Relaxed structures: Ru2PtGa3

Films of Ru2PtGa3 were cut with (010) or (100) faces. Each has the bulk's composition, and bare surfaces. Indices refer to the conventional cell of the ordered crystal (Cmmm). On the cubic axes of the simpler crystal in which Ru and Pt aren't told apart, (010) is of the type {110} and (100) is of the type {110}. The in-plane lattice was held at the bulk's, and all atoms relaxed.

Ru2PtGa3 (Cmmm), relaxed in PBEsol (VASP):
{"group": "Cmmm", "cell": {"a": 4.184, "b": 12.696, "c": 3.091}, "sites": [["Ga", "2c", 0, 0.5, 0.5], ["Ga", "4j", 0, 0.1736, 0.5], ["Pt", "2a", 0, 0, 0], ["Ru", "4i", 0, 0.339, 0]]}

The (010) surface of Ru2PtGa3 (Cmmm), 12.7 Å film, relaxed in r2SCAN (VASP):
12
Lattice="3.1033 0 0 0 4.1943 0 0 0 23.7563" pbc="T T F"
Ga 1.552 2.097 6.405
Ru 0 0 6.676
Ga 1.552 0 8.661
Pt 0 2.097 8.733
Ru 0 0 10.745
Ga 1.552 2.097 10.91
Ga 1.552 0 12.847
Ru 0 2.097 13.012
Pt 0 0 15.024
Ga 1.552 2.097 15.095
Ru 0 2.097 17.081
Ga 1.552 0 17.351

The (010) surface of Ru2PtGa3 (Cmmm), 12.7 Å film, relaxed in PBEsol (VASP):
12
Lattice="3.0909 0 0 0 4.1844 0 0 0 23.7563" pbc="T T F"
Ga 1.545 2.092 6.414
Ru 0 0 6.705
Ga 1.545 0 8.682
Pt 0 2.092 8.744
Ru 0 0 10.751
Ga 1.545 2.092 10.909
Ga 1.545 0 12.848
Ru 0 2.092 13.005
Pt 0 0 15.012
Ga 1.545 2.092 15.074
Ru 0 2.092 17.051
Ga 1.545 0 17.343

The (100) surface of Ru2PtGa3 (Cmmm), 8.4 Å film, relaxed in r2SCAN (VASP):
24
Lattice="12.7425 0 0 0 3.1033 0 0 0 19.2767" pbc="T T F"
Ga 0 1.552 6.336
Ga 4.154 1.552 6.437
Ga 8.589 1.552 6.437
Pt 6.371 0 6.496
Ru 2.069 0 6.575
Ru 10.673 0 6.575
Pt 0 0 8.622
Ru 4.296 0 8.623
Ru 8.447 0 8.623
Ga 2.185 1.552 8.581
Ga 6.371 1.552 8.558
Ga 10.557 1.552 8.581
Ru 2.076 0 10.653
Pt 6.371 0 10.654
Ru 10.667 0 10.653
Ga 0 1.552 10.719
Ga 4.186 1.552 10.695
Ga 8.557 1.552 10.695
Ru 4.302 0 12.702
Ru 8.44 0 12.702
Pt 0 0 12.781
Ga 2.217 1.552 12.84
Ga 10.525 1.552 12.84
Ga 6.371 1.552 12.94

The (100) surface of Ru2PtGa3 (Cmmm), 8.4 Å film, relaxed in PBEsol (VASP):
24
Lattice="12.6964 0 0 0 3.0909 0 0 0 19.2767" pbc="T T F"
Ga 0 1.545 6.335
Ga 4.147 1.545 6.428
Ga 8.549 1.545 6.428
Pt 6.348 0 6.508
Ru 2.066 0 6.596
Ru 10.63 0 6.596
Pt 0 0 8.622
Ru 4.281 0 8.623
Ru 8.415 0 8.623
Ga 2.176 1.545 8.596
Ga 6.348 1.545 8.561
Ga 10.521 1.545 8.596
Ru 2.067 0 10.654
Pt 6.348 0 10.655
Ru 10.629 0 10.654
Ga 0 1.545 10.715
Ga 4.172 1.545 10.681
Ga 8.524 1.545 10.681
Ru 4.282 0 12.681
Ru 8.414 0 12.681
Pt 0 0 12.769
Ga 2.201 1.545 12.849
Ga 10.495 1.545 12.849
Ga 6.348 1.545 12.942
